Relaxed structures from a DFT study of these cases:
- solid C8H18Br4Si2 (SMILES CC(C)(C)[Si](Br)(Br)[Si](Br)(Br)C(C)(C)C); molecular crystal, 1 formula unit per primitive cell
- gaseous C8H18Br4Si2 (SMILES CC(C)(C)[Si](Br)(Br)[Si](Br)(Br)C(C)(C)C); 1 formula unit per primitive cell

They can include metastable forms, forms that only their symmetry keeps from distorting, and reference structures, such as a clean host or a free molecule. Many lattices were held, and may come from another functional.

The crystal (C8H18Br4Si2), relaxed in rev-vdW-DF2 with the lattice free:
{"group": "P-1", "cell": {"a": 7.048, "b": 7.604, "c": 8.853, "alpha": 96.75, "beta": 108.38, "gamma": 113.72}, "sites": [["Br", "2i", 0.1847, 0.5181, 0.7171], ["Br", "2i", 0.2031, 0.28, 0.1367], ["C", "2i", 0.2135, 0.054, 0.7301], ["C", "2i", 0.3654, 0.8176, 0.1619], ["C", "2i", 0.4303, 0.2321, 0.5699], ["C", "2i", 0.4382, 0.2218, 0.744], ["H", "2i", 0.0687, 0.0803, 0.6692], ["H", "2i", 0.1832, 0.9111, 0.6552], ["H", "2i", 0.2006, 0.7002, 0.1485], ["H", "2i", 0.2176, 0.0362, 0.8526], ["H", "2i", 0.2973, 0.2682, 0.5007], ["H", "2i", 0.3568, 0.8291, 0.0372], ["H", "2i", 0.3909, 0.9616, 0.2314], ["H", "2i", 0.3918, 0.0839, 0.4984], ["H", "2i", 0.4072, 0.657, 0.4262], ["Si", "2i", 0.4814, 0.4718, 0.8603]]}

A free molecule (4 Br, 8 C, 18 H and 2 Si atoms), relaxed in rev-vdW-DF2:
32
pbc="F F F"
H -1.558 3.14 2.532
H -0.412 3.295 1.176
H -0.211 1.987 2.371
H -1.875 0.05 2.469
H -3.257 -0.014 1.343
H -3.21 1.218 2.628
H -3.525 3.082 1.021
H -3.637 1.931 -0.334
H -2.474 3.284 -0.402
H 1.558 -3.14 -2.532
H 0.412 -3.295 -1.176
H 0.211 -1.987 -2.371
H 1.875 -0.05 -2.469
H 3.257 0.014 -1.343
H 3.21 -1.218 -2.628
H 3.525 -3.082 -1.021
H 3.637 -1.931 0.334
H 2.474 -3.284 0.402
Br 0.088 2.243 -1.714
Br -2.286 -0.519 -1.575
Br -0.088 -2.243 1.714
Br 2.286 0.519 1.575
C -0.952 2.57 1.805
C -2.592 0.663 1.901
C -2.938 2.538 0.261
C 0.952 -2.57 -1.805
C 2.592 -0.663 -1.901
C 2.938 -2.538 -0.261
C -1.888 1.672 0.978
C 1.888 -1.672 -0.978
Si -0.871 0.731 -0.341
Si 0.871 -0.731 0.341

A free molecule (4 Br, 8 C, 18 H and 2 Si atoms), relaxed in rev-vdW-DF2:
32
pbc="F F F"
H 0.806 -3.222 -2.67
H -0.287 -1.839 -2.925
H -0.26 -2.68 -1.352
H 1.775 -2.444 0.214
H 3.197 -1.506 -0.314
H 2.791 -3.041 -1.121
H 2.849 -1.913 -3.328
H 3.196 -0.323 -2.604
H 1.804 -0.519 -3.704
H -0.649 2.646 3.297
H -0.143 0.942 3.418
H 0.589 2.008 2.189
H -0.843 2.884 0.231
H -2.539 2.36 0.053
H -2.076 3.457 1.379
H -3.023 1.945 3.151
H -3.608 0.852 1.871
H -2.607 0.214 3.203
Br -0.229 1.388 -2.573
Br 2.371 1.418 -0.046
Br -0.376 -1.786 2.075
Br -2.771 -0.835 -0.476
C 0.366 -2.331 -2.188
C 2.362 -2.132 -0.662
C 2.385 -1.004 -2.906
C -0.347 1.76 2.71
C -1.747 2.586 0.785
C -2.755 1.072 2.53
C 1.503 -1.408 -1.714
C -1.482 1.405 1.735
Si 0.728 0.159 -0.945
Si -0.981 -0.113 0.687
